Relaxed structures: Ta3Pd

Films of Ta3Pd with (100) faces were cut to different thicknesses. Each has the bulk's composition, and bare surfaces. The in-plane lattice was held at the bulk's, and all atoms relaxed.

Ta3Pd (Cmmm), relaxed in r2SCAN+SOC:
{"group": "Cmmm", "cell": {"a": 3.469, "b": 4.454, "c": 8.848}, "sites": [["Pd", "2d", 0, 0, 0.5], ["Ta", "2a", 0, 0, 0], ["Ta", "4l", 0, 0.5, 0.2593]]}

The (100) surface of Ta3Pd (Cmmm), 3.4 Å film, relaxed in r2SCAN:
8
Lattice="8.8657 0 0 0 4.444 0 0 0 14.7217" pbc="T T F"
Ta 0 2.222 6.265
Ta 1.957 0 6.621
Ta 6.909 0 6.621
Pd 4.433 2.222 6.757
Pd 4.433 0 7.964
Ta 1.957 2.222 8.1
Ta 6.909 2.222 8.1
Ta 0 0 8.457

The (100) surface of Ta3Pd (Cmmm), 3.4 Å film, relaxed in PBEsol:
8
Lattice="8.8336 0 0 0 4.4085 0 0 0 14.7217" pbc="T T F"
Ta 0 2.204 6.384
Ta 2.08 0 6.631
Ta 6.754 0 6.631
Pd 4.417 2.204 6.724
Pd 4.417 0 7.998
Ta 2.08 2.204 8.091
Ta 6.754 2.204 8.091
Ta 0 0 8.337

The (100) surface of Ta3Pd (Cmmm), 3.4 Å film, relaxed in r2SCAN+SOC:
8
Lattice="8.8481 0 0 0 4.4532 0 0 0 14.7217" pbc="T T F"
Ta 0 2.227 6.283
Ta 1.976 0 6.622
Ta 6.872 0 6.622
Pd 4.424 2.227 6.757
Pd 4.424 0 7.965
Ta 1.976 2.227 8.1
Ta 6.872 2.227 8.1
Ta 0 0 8.439

The (100) surface of Ta3Pd (Cmmm), 5.2 Å film, relaxed in r2SCAN:
12
Lattice="8.8657 0 0 0 4.444 0 0 0 16.4435" pbc="T T F"
Pd 4.433 2.222 6.413
Ta 2.27 0 6.693
Ta 6.596 0 6.693
Ta 0 2.222 6.717
Ta 0 0 8.222
Pd 4.433 0 8.222
Ta 2.404 2.222 8.222
Ta 6.462 2.222 8.222
Ta 0 2.222 9.727
Ta 2.27 0 9.751
Ta 6.596 0 9.751
Pd 4.433 2.222 10.031

The (100) surface of Ta3Pd (Cmmm), 5.2 Å film, relaxed in PBEsol:
12
Lattice="8.8336 0 0 0 4.4085 0 0 0 16.4435" pbc="T T F"
Pd 4.417 2.204 6.434
Ta 2.271 0 6.691
Ta 6.562 0 6.691
Ta 0 2.204 6.715
Ta 0 0 8.222
Pd 4.417 0 8.222
Ta 2.384 2.204 8.222
Ta 6.449 2.204 8.222
Ta 0 2.204 9.728
Ta 2.271 0 9.752
Ta 6.562 0 9.752
Pd 4.417 2.204 10.009

The (100) surface of Ta3Pd (Cmmm), 5.2 Å film, relaxed in r2SCAN+SOC:
12
Lattice="8.8481 0 0 0 4.4532 0 0 0 16.4435" pbc="T T F"
Pd 4.424 2.227 6.418
Ta 2.263 0 6.689
Ta 6.585 0 6.689
Ta 0 2.227 6.713
Ta 0 0 8.222
Pd 4.424 0 8.222
Ta 2.397 2.227 8.222
Ta 6.451 2.227 8.222
Ta 0 2.227 9.73
Ta 2.263 0 9.754
Ta 6.585 0 9.754
Pd 4.424 2.227 10.026

The (100) surface of Ta3Pd (Cmmm), 6.9 Å film, relaxed in r2SCAN:
16
Lattice="8.8657 0 0 0 4.444 0 0 0 18.1652" pbc="T T F"
Pd 4.433 2.222 6.389
Ta 2.128 0 6.637
Ta 6.738 0 6.637
Ta 0 2.222 6.613
Pd 4.433 0 7.962
Ta 2.426 2.222 8.226
Ta 6.44 2.222 8.226
Ta 0 0 8.277
Ta 2.426 0 9.939
Ta 6.44 0 9.939
Ta 0 2.222 9.888
Pd 4.433 2.222 10.203
Ta 2.128 2.222 11.528
Ta 6.738 2.222 11.528
Ta 0 0 11.552
Pd 4.433 0 11.776

The (100) surface of Ta3Pd (Cmmm), 6.9 Å film, relaxed in PBEsol:
16
Lattice="8.8336 0 0 0 4.4085 0 0 0 18.1652" pbc="T T F"
Pd 4.417 2.204 6.417
Ta 2.127 0 6.643
Ta 6.707 0 6.643
Ta 0 2.204 6.621
Pd 4.417 0 7.988
Ta 2.412 2.204 8.233
Ta 6.422 2.204 8.233
Ta 0 0 8.279
Ta 2.412 0 9.933
Ta 6.422 0 9.933
Ta 0 2.204 9.887
Pd 4.417 2.204 10.177
Ta 0 0 11.544
Ta 2.127 2.204 11.522
Ta 6.707 2.204 11.522
Pd 4.417 0 11.748

The (100) surface of Ta3Pd (Cmmm), 6.9 Å film, relaxed in r2SCAN+SOC:
16
Lattice="8.8481 0 0 0 4.4532 0 0 0 18.1652" pbc="T T F"
Pd 4.424 2.227 6.392
Ta 2.135 0 6.636
Ta 6.714 0 6.636
Ta 0 2.227 6.621
Pd 4.424 0 7.962
Ta 2.417 2.227 8.228
Ta 6.432 2.227 8.228
Ta 0 0 8.275
Ta 2.417 0 9.937
Ta 6.432 0 9.937
Ta 0 2.227 9.89
Pd 4.424 2.227 10.203
Ta 0 0 11.544
Ta 2.135 2.227 11.529
Ta 6.714 2.227 11.529
Pd 4.424 0 11.773

The (100) surface of Ta3Pd (Cmmm), 8.6 Å film, relaxed in r2SCAN:
20
Lattice="8.8657 0 0 0 4.444 0 0 0 19.8869" pbc="T T F"
Pd 4.433 2.222 6.414
Ta 2.164 0 6.637
Ta 6.702 0 6.637
Ta 0 2.222 6.659
Pd 4.433 0 8.007
Ta 2.367 2.222 8.183
Ta 6.498 2.222 8.183
Ta 0 0 8.297
Ta 2.399 0 9.943
Ta 6.467 0 9.943
Ta 0 2.222 9.943
Pd 4.433 2.222 9.943
Ta 0 0 11.59
Ta 2.367 2.222 11.704
Ta 6.498 2.222 11.704
Pd 4.433 0 11.88
Ta 0 2.222 13.228
Ta 2.164 0 13.25
Ta 6.702 0 13.25
Pd 4.433 2.222 13.473

The (100) surface of Ta3Pd (Cmmm), 8.6 Å film, relaxed in PBEsol:
20
Lattice="8.8336 0 0 0 4.4085 0 0 0 19.8869" pbc="T T F"
Pd 4.417 2.204 6.443
Ta 2.172 0 6.651
Ta 6.662 0 6.651
Ta 0 2.204 6.678
Pd 4.417 0 8.036
Ta 2.356 2.204 8.193
Ta 6.478 2.204 8.193
Ta 0 0 8.3
Ta 2.385 0 9.943
Ta 6.448 0 9.943
Ta 0 2.204 9.943
Pd 4.417 2.204 9.943
Ta 0 0 11.587
Ta 2.356 2.204 11.694
Ta 6.478 2.204 11.694
Pd 4.417 0 11.851
Ta 2.172 0 13.236
Ta 6.662 0 13.236
Ta 0 2.204 13.209
Pd 4.417 2.204 13.444

The (100) surface of Ta3Pd (Cmmm), 8.6 Å film, relaxed in r2SCAN+SOC:
20
Lattice="8.8481 0 0 0 4.4532 0 0 0 19.8869" pbc="T T F"
Pd 4.424 2.227 6.422
Ta 2.168 0 6.635
Ta 6.68 0 6.635
Ta 0 2.227 6.665
Pd 4.424 0 8.011
Ta 2.357 2.227 8.184
Ta 6.491 2.227 8.184
Ta 0 0 8.296
Ta 2.39 0 9.943
Ta 6.458 0 9.943
Ta 0 2.227 9.943
Pd 4.424 2.227 9.943
Ta 0 0 11.591
Ta 2.357 2.227 11.703
Ta 6.491 2.227 11.703
Pd 4.424 0 11.876
Ta 0 2.227 13.222
Ta 2.168 0 13.251
Ta 6.68 0 13.251
Pd 4.424 2.227 13.465
